Relaxed structures from a DFT study of the reaction MgCp2 → Mg(C5H5)* + C5H5* (dissociative adsorption) on bare Si(100), with buckled dimers (p(2×2))

They can include metastable forms and reference structures, such as a clean host or a free molecule. Learned potentials proposed many of the starting structures, and made any amorphous part.

A slab (C10H26MgSi56), relaxed in r2SCAN+rVV10 with the first 32 atoms held:
93
Lattice="10.8715 0 0 0 10.8715 0 0 0 27.5" pbc="T T F"
H 0.814 0.797 6.007
H 6.227 0.815 6
H 1.92 1.904 6.007
H 7.338 1.927 6
H 3.515 3.532 6.007
H 8.969 3.509 6
H 4.622 4.638 6.007
H 10.08 4.62 6
H 6.25 6.233 6.007
H 0.791 6.251 6
H 7.356 7.339 6.007
H 1.903 7.362 6
H 3.533 8.945 6
H 8.951 8.968 6.007
H 4.644 10.056 6
H 10.057 10.074 6.007
Si 0 0 6.928
Si 5.436 0 6.928
Si 2.718 2.718 6.928
Si 8.154 2.718 6.928
Si 0 5.436 6.928
Si 5.436 5.436 6.928
Si 2.718 8.154 6.928
Si 8.154 8.154 6.928
Si 4.077 1.359 8.287
Si 9.513 1.359 8.287
Si 1.359 4.077 8.287
Si 6.795 4.077 8.287
Si 4.077 6.795 8.287
Si 9.513 6.795 8.287
Si 1.359 9.513 8.287
Si 6.795 9.513 8.287
Si 5.478 2.682 9.647
Si 10.821 2.769 9.64
Si 8.175 5.415 9.642
Si 0.036 8.112 9.647
Si 5.396 8.193 9.631
Si 2.721 10.869 9.641
Si 8.145 0.013 9.651
Si 2.705 5.444 9.651
Si 1.327 1.391 10.899
Si 4.091 4.054 10.922
Si 6.782 6.807 10.882
Si 9.535 9.498 10.922
Si 6.84 1.374 11.1
Si 9.497 4.093 11.115
Si 1.344 6.749 11.1
Si 4.06 9.53 11.069
Si 10.87 0.017 12.238
Si 2.701 2.719 12.237
Si 5.476 5.413 12.21
Si 8.177 8.113 12.21
Si 5.434 0.03 12.445
Si 2.688 8.156 12.445
Si 8.184 2.729 12.56
Si 10.861 5.405 12.56
Si 4.159 6.751 13.647
Si 6.839 9.431 13.647
Si 4.027 1.475 13.692
Si 1.243 9.563 13.692
Si 9.73 1.384 13.83
Si 1.334 3.859 13.83
Si 6.686 4.145 13.79
Si 9.445 6.904 13.791
Si 3.395 4.702 14.459
Si 8.888 10.196 14.46
Si 2.264 0.455 14.867
Si 5.888 7.702 14.902
Si 7.556 6.033 14.955
Si 4.981 3.141 15.092
Si 10.449 8.609 15.092
H 3.826 9.755 15.217
Si 0.525 2.194 15.382
C 3.46 10.131 16.178
H 5.13 0.69 16.688
H 2.023 8.473 16.709
H 8.591 4.981 16.907
C 7.824 5.759 16.965
C 2.804 9.147 17.034
C 4.453 10.787 17.023
Mg 5.254 8.334 17.236
H 6.003 4.488 17.385
H 9.12 7.564 17.379
C 6.552 5.397 17.594
C 8.205 7.027 17.592
C 3.311 9.265 18.315
C 4.343 10.29 18.308
C 6.183 6.389 18.469
C 7.22 7.412 18.467
H 5.321 6.353 19.129
H 7.267 8.276 19.123
H 2.956 8.741 19.193
H 4.876 10.647 19.179

A slab (C10H26MgSi56), relaxed in r2SCAN+rVV10 with the first 32 atoms held:
93
Lattice="10.8715 0 0 0 10.8715 0 0 0 27.5" pbc="T T F"
H 0.814 0.797 6.007
H 6.227 0.815 6
H 1.92 1.904 6.007
H 7.338 1.927 6
H 3.515 3.532 6.007
H 8.969 3.509 6
H 4.622 4.638 6.007
H 10.08 4.62 6
H 6.25 6.233 6.007
H 0.791 6.251 6
H 7.356 7.339 6.007
H 1.903 7.362 6
H 3.533 8.945 6
H 8.951 8.968 6.007
H 4.644 10.056 6
H 10.057 10.074 6.007
Si 0 0 6.928
Si 5.436 0 6.928
Si 2.718 2.718 6.928
Si 8.154 2.718 6.928
Si 0 5.436 6.928
Si 5.436 5.436 6.928
Si 2.718 8.154 6.928
Si 8.154 8.154 6.928
Si 4.077 1.359 8.287
Si 9.513 1.359 8.287
Si 1.359 4.077 8.287
Si 6.795 4.077 8.287
Si 4.077 6.795 8.287
Si 9.513 6.795 8.287
Si 1.359 9.513 8.287
Si 6.795 9.513 8.287
Si 8.121 0.023 9.643
Si 5.457 2.683 9.643
Si 10.85 2.755 9.642
Si 2.69 5.447 9.641
Si 8.185 5.408 9.644
Si 5.426 8.176 9.643
Si 2.748 10.845 9.643
Si 0.015 8.143 9.651
Si 1.361 1.369 10.898
Si 4.067 4.057 10.917
Si 6.831 6.808 10.918
Si 9.491 9.526 10.934
Si 6.785 1.352 11.091
Si 9.513 4.077 11.101
Si 1.346 6.783 11.068
Si 4.097 9.515 11.081
Si 10.839 0.074 12.212
Si 5.408 5.47 12.192
Si 2.704 2.703 12.273
Si 8.136 8.183 12.297
Si 2.721 8.136 12.426
Si 8.151 2.707 12.487
Si 10.85 5.452 12.509
Si 5.481 10.84 12.516
Si 1.247 9.581 13.559
Si 6.73 4.165 13.716
Si 4.143 6.712 13.702
Si 9.431 1.202 13.82
Si 4.006 1.354 13.77
Si 1.452 4.066 13.766
Si 9.517 6.946 13.821
Si 6.895 9.435 13.83
Si 4.662 3.464 14.517
Si 7.399 6.251 14.526
Si 0.557 2.073 14.582
Si 2.209 0.341 14.927
Si 10.437 8.791 15.008
Si 3.118 5.092 15.141
Si 5.742 7.771 15.125
Si 8.572 10.385 15.234
H 2.44 8.42 15.3
C 2.165 8.723 16.32
C 0.671 8.509 16.632
C 2.426 10.215 16.608
H 0.417 7.528 17.047
H 3.419 10.458 17.001
Mg 3.619 7.385 17.298
C 1.309 10.583 17.531
C 0.354 9.644 17.551
H 1.283 0.641 18.088
H 10.306 9.705 18.119
H 4.245 4.733 18.653
H 6.211 6.566 18.65
C 4.142 5.776 18.915
C 5.18 6.74 18.916
C 2.95 6.415 19.344
C 4.627 7.975 19.345
H 1.985 5.944 19.462
H 5.168 8.903 19.465
C 3.253 7.77 19.614
H 2.553 8.521 19.948

A slab (C10H26MgSi56), relaxed in r2SCAN+rVV10 with the first 32 atoms held:
93
Lattice="10.8715 0 0 0 10.8715 0 0 0 27.5" pbc="T T F"
H 0.814 0.797 6.007
H 6.227 0.815 6
H 1.92 1.904 6.007
H 7.338 1.927 6
H 3.515 3.532 6.007
H 8.969 3.509 6
H 4.622 4.638 6.007
H 10.08 4.62 6
H 6.25 6.233 6.007
H 0.791 6.251 6
H 7.356 7.339 6.007
H 1.903 7.362 6
H 3.533 8.945 6
H 8.951 8.968 6.007
H 4.644 10.056 6
H 10.057 10.074 6.007
Si 0 0 6.928
Si 5.436 0 6.928
Si 2.718 2.718 6.928
Si 8.154 2.718 6.928
Si 0 5.436 6.928
Si 5.436 5.436 6.928
Si 2.718 8.154 6.928
Si 8.154 8.154 6.928
Si 4.077 1.359 8.287
Si 9.513 1.359 8.287
Si 1.359 4.077 8.287
Si 6.795 4.077 8.287
Si 4.077 6.795 8.287
Si 9.513 6.795 8.287
Si 1.359 9.513 8.287
Si 6.795 9.513 8.287
Si 8.121 0.017 9.642
Si 5.46 2.684 9.646
Si 10.851 2.754 9.642
Si 2.696 5.444 9.644
Si 8.184 5.415 9.646
Si 0.021 8.126 9.645
Si 5.425 8.179 9.644
Si 2.743 10.853 9.645
Si 1.362 1.377 10.909
Si 4.066 4.048 10.924
Si 6.823 6.808 10.924
Si 9.496 9.505 10.911
Si 6.791 1.352 11.095
Si 9.517 4.084 11.095
Si 1.353 6.779 11.077
Si 4.093 9.521 11.077
Si 10.819 0.051 12.173
Si 5.403 5.469 12.194
Si 2.691 2.723 12.292
Si 8.146 8.179 12.297
Si 2.724 8.149 12.43
Si 8.158 2.715 12.48
Si 0.002 5.425 12.517
Si 5.451 10.868 12.518
Si 1.256 9.619 13.553
Si 6.721 4.155 13.717
Si 4.148 6.723 13.704
Si 9.575 1.294 13.75
Si 3.971 1.367 13.797
Si 1.46 4.042 13.803
Si 9.511 6.906 13.805
Si 6.833 9.416 13.813
Si 4.642 3.482 14.522
Si 7.396 6.232 14.526
Si 0.542 2.179 14.91
Si 8.695 10.334 14.925
Si 2.16 0.384 14.969
Si 10.496 8.718 14.981
Si 3.114 5.123 15.144
Si 5.747 7.758 15.145
H 2.469 8.423 15.294
C 2.186 8.708 16.316
C 0.695 8.465 16.623
C 2.42 10.202 16.616
H 0.453 7.476 17.026
H 3.408 10.453 17.017
Mg 3.602 7.34 17.304
C 0.355 9.589 17.548
C 1.299 10.539 17.546
H 1.254 0.592 18.107
H 10.304 9.629 18.114
H 4.244 4.701 18.67
H 6.207 6.536 18.652
C 4.141 5.744 18.93
C 5.175 6.711 18.92
C 4.622 7.947 19.345
C 2.949 6.382 19.36
H 1.986 5.909 19.485
H 5.161 8.876 19.459
C 3.25 7.739 19.621
H 2.55 8.491 19.955

A slab (C10H26MgSi56), relaxed in r2SCAN+rVV10 with the first 32 atoms held:
93
Lattice="10.8715 0 0 0 10.8715 0 0 0 27.5" pbc="T T F"
H 0.814 0.797 6.007
H 6.227 0.815 6
H 1.92 1.904 6.007
H 7.338 1.927 6
H 3.515 3.532 6.007
H 8.969 3.509 6
H 4.622 4.638 6.007
H 10.08 4.62 6
H 6.25 6.233 6.007
H 0.791 6.251 6
H 7.356 7.339 6.007
H 1.903 7.362 6
H 3.533 8.945 6
H 8.951 8.968 6.007
H 4.644 10.056 6
H 10.057 10.074 6.007
Si 0 0 6.928
Si 5.436 0 6.928
Si 2.718 2.718 6.928
Si 8.154 2.718 6.928
Si 0 5.436 6.928
Si 5.436 5.436 6.928
Si 2.718 8.154 6.928
Si 8.154 8.154 6.928
Si 4.077 1.359 8.287
Si 9.513 1.359 8.287
Si 1.359 4.077 8.287
Si 6.795 4.077 8.287
Si 4.077 6.795 8.287
Si 9.513 6.795 8.287
Si 1.359 9.513 8.287
Si 6.795 9.513 8.287
Si 8.113 0.04 9.633
Si 5.457 2.695 9.648
Si 10.862 2.74 9.646
Si 2.68 5.466 9.636
Si 0.012 8.135 9.642
Si 5.419 8.168 9.637
Si 8.186 5.399 9.657
Si 2.76 10.841 9.651
Si 1.382 1.36 10.918
Si 4.048 4.073 10.902
Si 6.793 6.786 10.919
Si 9.494 9.537 10.888
Si 6.796 1.372 11.101
Si 9.52 4.048 11.107
Si 1.342 6.792 11.082
Si 4.117 9.504 11.093
Si 10.849 0.028 12.191
Si 5.409 5.419 12.223
Si 8.133 8.178 12.217
Si 2.722 2.733 12.269
Si 8.186 2.671 12.533
Si 10.861 5.431 12.501
Si 2.708 8.166 12.451
Si 5.483 10.86 12.518
Si 1.324 9.673 13.628
Si 6.776 4.186 13.729
Si 4.086 6.702 13.724
Si 9.36 6.857 13.679
Si 9.59 1.18 13.79
Si 3.939 1.299 13.775
Si 1.44 4.013 13.768
Si 7.024 9.56 13.823
Si 6.152 7.507 14.463
Si 4.786 3.297 14.555
Si 10.377 8.707 14.747
Si 0.592 2.112 14.906
Si 2.268 0.369 15.14
Si 3.187 4.974 15.09
Si 7.689 5.899 15.097
H 0.815 6.95 15.202
Si 8.703 10.412 15.323
C 0.638 7.544 16.108
H 2.693 8.455 16.289
H 8.832 3.114 16.716
C 0.075 2.326 16.818
C 1.826 8.046 16.786
H 10.712 1.255 16.929
H 9.663 6.581 16.988
Mg 1.59 5.518 17.078
C 9.813 3.191 17.164
C 10.641 7.009 17.162
H 2.136 2.287 17.734
C 1.164 2.761 17.697
C 10.191 4.062 18.137
C 1.659 7.874 18.145
C 0.378 7.256 18.379
C 0.714 3.807 18.472
H 9.564 4.811 18.598
H 2.352 8.185 18.914
H 1.257 4.254 19.302
H 10.821 7.063 19.353

A slab (C10H26MgSi56), relaxed in r2SCAN+rVV10 with the first 32 atoms held:
93
Lattice="10.8715 0 0 0 10.8715 0 0 0 27.5" pbc="T T F"
H 0.814 0.798 6.007
H 6.227 0.815 6
H 1.92 1.904 6.007
H 7.338 1.927 6
H 3.515 3.532 6.007
H 8.969 3.509 6
H 4.622 4.638 6.007
H 10.08 4.62 6
H 6.25 6.233 6.007
H 0.791 6.251 6
H 7.356 7.339 6.007
H 1.903 7.362 6
H 3.533 8.945 6
H 8.951 8.968 6.007
H 4.644 10.056 6
H 10.057 10.074 6.007
Si 0 0 6.928
Si 5.436 0 6.928
Si 2.718 2.718 6.928
Si 8.154 2.718 6.928
Si 0 5.436 6.928
Si 5.436 5.436 6.928
Si 2.718 8.154 6.928
Si 8.154 8.154 6.928
Si 4.077 1.359 8.287
Si 9.513 1.359 8.287
Si 1.359 4.077 8.287
Si 6.795 4.077 8.287
Si 4.077 6.795 8.287
Si 9.513 6.795 8.287
Si 1.359 9.513 8.287
Si 6.795 9.513 8.287
Si 8.144 0.003 9.648
Si 5.478 2.677 9.646
Si 10.826 2.761 9.635
Si 8.171 5.418 9.635
Si 2.714 5.453 9.647
Si 0.043 8.114 9.646
Si 5.385 8.202 9.637
Si 2.722 10.866 9.648
Si 1.326 1.385 10.905
Si 4.094 4.057 10.915
Si 6.775 6.81 10.875
Si 9.544 9.5 10.922
Si 6.809 1.33 11.093
Si 9.495 4.092 11.09
Si 1.39 6.789 11.097
Si 4.051 9.532 11.098
Si 2.712 2.722 12.226
Si 5.454 5.448 12.222
Si 8.142 8.136 12.207
Si 0.01 10.869 12.253
Si 5.408 0.013 12.506
Si 8.171 2.687 12.486
Si 0.028 5.422 12.478
Si 2.699 8.186 12.526
Si 3.978 1.479 13.734
Si 6.653 4.022 13.732
Si 4.199 6.778 13.736
Si 9.552 6.931 13.717
Si 6.812 9.382 13.719
Si 9.683 1.38 13.783
Si 1.335 3.911 13.77
Si 1.238 9.601 13.789
Si 3.399 4.708 14.461
Si 7.575 6.008 14.471
Si 8.872 10.188 14.469
Si 2.116 0.614 14.932
Si 4.968 3.133 15.149
Si 5.973 7.612 15.088
Si 10.425 8.603 15.158
Si 0.414 2.317 15.283
H 4.244 9.631 15.438
C 3.571 9.719 16.285
C 2.925 0.107 16.677
H 3.077 7.623 16.737
H 3.548 0.984 16.879
C 2.942 8.681 16.942
Mg 5.511 8.816 17.401
C 1.943 10.586 17.687
H 6.874 0.639 17.805
C 1.956 9.229 17.831
H 8.472 9.344 17.878
H 1.312 0.413 18.216
C 6.678 10.592 18.341
C 7.526 9.454 18.388
H 1.306 8.646 18.466
C 6.911 8.484 19.217
C 5.545 10.329 19.153
H 4.718 0.129 19.329
H 7.313 7.512 19.463
C 5.683 9.024 19.69
H 4.994 8.541 20.367

A slab (C10H26MgSi56), relaxed in r2SCAN+rVV10 with the first 32 atoms held:
93
Lattice="10.8715 0 0 0 10.8715 0 0 0 27.5" pbc="T T F"
H 0.814 0.797 6.007
H 6.227 0.815 6
H 1.92 1.904 6.007
H 7.338 1.927 6
H 3.515 3.532 6.007
H 8.969 3.509 6
H 4.622 4.638 6.007
H 10.08 4.62 6
H 6.25 6.233 6.007
H 0.791 6.251 6
H 7.356 7.339 6.007
H 1.903 7.362 6
H 3.533 8.945 6
H 8.951 8.968 6.007
H 4.644 10.056 6
H 10.057 10.074 6.007
Si 0 0 6.928
Si 5.436 0 6.928
Si 2.718 2.718 6.928
Si 8.154 2.718 6.928
Si 0 5.436 6.928
Si 5.436 5.436 6.928
Si 2.718 8.154 6.928
Si 8.154 8.154 6.928
Si 4.077 1.359 8.287
Si 9.513 1.359 8.287
Si 1.359 4.077 8.287
Si 6.795 4.077 8.287
Si 4.077 6.795 8.287
Si 9.513 6.795 8.287
Si 1.359 9.513 8.287
Si 6.795 9.513 8.287
Si 5.457 2.679 9.636
Si 8.188 5.419 9.637
Si 2.668 5.472 9.637
Si 0.017 8.123 9.649
Si 5.396 8.207 9.637
Si 2.744 10.858 9.649
Si 10.87 2.74 9.654
Si 8.136 10.869 9.654
Si 4.047 4.066 10.864
Si 6.804 6.831 10.865
Si 1.391 1.372 10.952
Si 9.503 9.476 10.953
Si 6.786 1.327 11.08
Si 9.541 4.089 11.08
Si 1.344 6.805 11.11
Si 4.064 9.531 11.11
Si 5.401 5.473 12.075
Si 0.051 10.82 12.231
Si 2.758 2.743 12.299
Si 8.128 8.114 12.304
Si 8.166 2.706 12.414
Si 5.428 0.013 12.542
Si 10.856 5.445 12.543
Si 2.708 8.163 12.505
Si 6.694 4.18 13.505
Si 4.184 6.688 13.614
Si 9.584 1.283 13.695
Si 4 1.439 13.841
Si 1.511 4.115 13.811
Si 9.435 6.875 13.847
Si 6.752 9.357 13.817
Si 1.286 9.583 13.797
Si 0.788 2.007 14.495
Si 8.862 10.08 14.501
Si 4.943 3.408 14.827
Si 7.462 5.931 14.829
Si 2.303 0.409 15.139
Si 3.238 5.093 15.101
Si 5.772 7.632 15.112
Si 10.465 8.57 15.15
H 7.431 1.565 16.043
H 9.302 3.433 16.047
C 7.304 2.602 16.325
C 8.265 3.561 16.326
C 6.014 3.21 16.671
C 7.659 4.851 16.676
Mg 3.702 7.137 16.849
C 6.305 4.564 16.996
H 5.224 2.671 17.194
H 8.199 5.641 17.197
H 5.603 5.267 17.423
H 1.819 9.373 17.632
C 2.408 8.598 18.1
H 0.989 6.881 18.185
C 1.967 7.283 18.404
H 4.36 9.611 18.472
C 3.745 8.727 18.555
C 3.032 6.6 19.038
C 4.133 7.491 19.129
H 3.005 5.582 19.399
H 5.09 7.276 19.584

A slab (C10H26MgSi56), relaxed in r2SCAN+rVV10 with the first 32 atoms held:
93
Lattice="10.8715 0 0 0 10.8715 0 0 0 27.5" pbc="T T F"
H 0.814 0.798 6.007
H 6.227 0.815 6
H 1.92 1.904 6.007
H 7.338 1.927 6
H 3.515 3.532 6.007
H 8.969 3.509 6
H 4.622 4.638 6.007
H 10.08 4.62 6
H 6.25 6.233 6.007
H 0.791 6.251 6
H 7.356 7.339 6.007
H 1.903 7.362 6
H 3.533 8.945 6
H 8.951 8.968 6.007
H 4.644 10.056 6
H 10.057 10.074 6.007
Si 0 0 6.928
Si 5.436 0 6.928
Si 2.718 2.718 6.928
Si 8.154 2.718 6.928
Si 0 5.436 6.928
Si 5.436 5.436 6.928
Si 2.718 8.154 6.928
Si 8.154 8.154 6.928
Si 4.077 1.359 8.287
Si 9.513 1.359 8.287
Si 1.359 4.077 8.287
Si 6.795 4.077 8.287
Si 4.077 6.795 8.287
Si 9.513 6.795 8.287
Si 1.359 9.513 8.287
Si 6.795 9.513 8.287
Si 5.477 2.67 9.635
Si 10.836 2.757 9.646
Si 8.183 5.419 9.637
Si 2.697 5.458 9.641
Si 0.032 8.112 9.647
Si 5.394 8.195 9.64
Si 2.724 10.87 9.646
Si 8.148 0.002 9.654
Si 1.344 1.387 10.928
Si 4.08 4.047 10.878
Si 6.793 6.808 10.882
Si 9.527 9.482 10.938
Si 6.812 1.339 11.092
Si 9.512 4.101 11.1
Si 1.361 6.785 11.102
Si 4.053 9.536 11.086
Si 2.682 2.777 12.243
Si 5.428 5.438 12.152
Si 0.004 0.002 12.256
Si 8.112 8.15 12.267
Si 5.423 0.009 12.493
Si 8.169 2.71 12.484
Si 0.011 5.43 12.534
Si 2.713 8.167 12.489
Si 4.165 6.693 13.632
Si 4.022 1.49 13.712
Si 6.682 4.119 13.687
Si 9.662 1.372 13.775
Si 1.432 4 13.814
Si 9.516 6.942 13.787
Si 6.758 9.393 13.796
Si 1.226 9.523 13.791
Si 1.989 0.731 14.544
Si 7.455 6.152 14.489
Si 8.835 10.189 14.504
Si 4.821 3.343 14.929
Si 3.174 5.073 15.027
Si 5.774 7.663 15.116
Si 0.429 2.329 15.214
Si 10.41 8.62 15.212
H 7.133 1.5 16.126
C 6.121 1.502 16.509
C 5.315 2.724 16.709
C 5.363 0.422 16.842
H 5.658 10.256 16.752
Mg 3.706 6.794 16.961
H 5.795 3.585 17.182
C 4.079 0.878 17.319
C 4.047 2.24 17.284
H 3.226 2.879 17.574
H 1.991 9.219 17.582
H 3.278 0.239 17.666
H 0.857 6.85 18.06
C 2.464 8.392 18.093
C 1.852 7.14 18.361
H 4.483 9.18 18.649
C 3.77 8.37 18.653
C 2.776 6.344 19.074
C 3.965 7.1 19.252
H 2.606 5.338 19.428
H 4.848 6.782 19.787
